Relaxed surfaces of GaAlSb2 (P-4m2)

Miller indices refer to the conventional cell with roughly a = 4.4 Å, c = 6.2 Å. A slab's termination, or an adsorbate's site, needn't be the most stable one. Unless it was free, the lattice is the bulk crystal's, which may come from another functional.

A (112) slab (4 Al, 4 Ga and 8 Sb atoms), relaxed in r2SCAN+rVV10:
16
Lattice="6.1345 0 0 0 8.6713 0 0 0 20.7947" pbc="T T F"
Sb 1.519 8.65 6.839
Sb 1.471 4.346 6.864
Al 2.743 2.171 7.678
Ga 2.767 6.487 7.681
Ga 0.175 4.332 9.2
Al 0.19 8.667 9.162
Sb 4.765 2.167 9.371
Sb 4.762 6.498 9.388
Sb 1.698 4.326 11.423
Sb 1.695 8.667 11.406
Ga 3.243 2.161 11.595
Al 3.257 6.497 11.632
Ga 5.834 0.006 13.114
Al 5.811 4.322 13.116
Sb 4.538 2.147 13.931
Sb 4.586 6.514 13.956

A (112) slab with CO added as an adsorbate (4 Al, 1 C, 4 Ga, 1 O and 8 Sb atoms), relaxed in r2SCAN+rVV10 with the first 8 atoms held:
18
Lattice="6.1345 0 0 0 8.6713 0 0 0 20.7947" pbc="T T F"
Sb 1.471 4.346 5.614
Sb 1.519 8.65 5.589
Al 2.743 2.171 6.428
Ga 2.767 6.487 6.431
Al 0.19 8.667 7.912
Ga 0.175 4.332 7.95
Sb 4.765 2.167 8.121
Sb 4.762 6.498 8.138
Sb 1.698 4.322 10.15
Sb 1.69 8.666 10.163
Ga 3.242 2.158 10.34
Al 3.251 6.494 10.373
Ga 5.831 8.667 11.872
Al 5.94 4.313 12.005
Sb 4.524 2.132 12.671
Sb 4.568 6.515 12.698
C 0.981 4.303 13.666
O 1.561 4.295 14.638

A (112) slab with CO added as an adsorbate (4 Al, 1 C, 4 Ga, 1 O and 8 Sb atoms), relaxed in r2SCAN+rVV10 with the first 8 atoms held:
18
Lattice="6.1345 0 0 0 8.6713 0 0 0 20.7947" pbc="T T F"
Sb 1.471 4.346 5.614
Sb 1.519 8.65 5.589
Al 2.743 2.171 6.428
Ga 2.767 6.487 6.431
Al 0.19 8.667 7.912
Ga 0.175 4.332 7.95
Sb 4.765 2.167 8.121
Sb 4.762 6.498 8.138
Sb 1.702 8.664 10.126
Sb 1.692 4.32 10.184
Ga 3.244 2.158 10.34
Al 3.254 6.49 10.375
Al 5.804 4.32 11.876
Ga 5.975 0.002 11.986
Sb 4.532 2.139 12.668
Sb 4.576 6.509 12.697
C 1.03 0.007 13.733
O 1.513 0.009 14.755
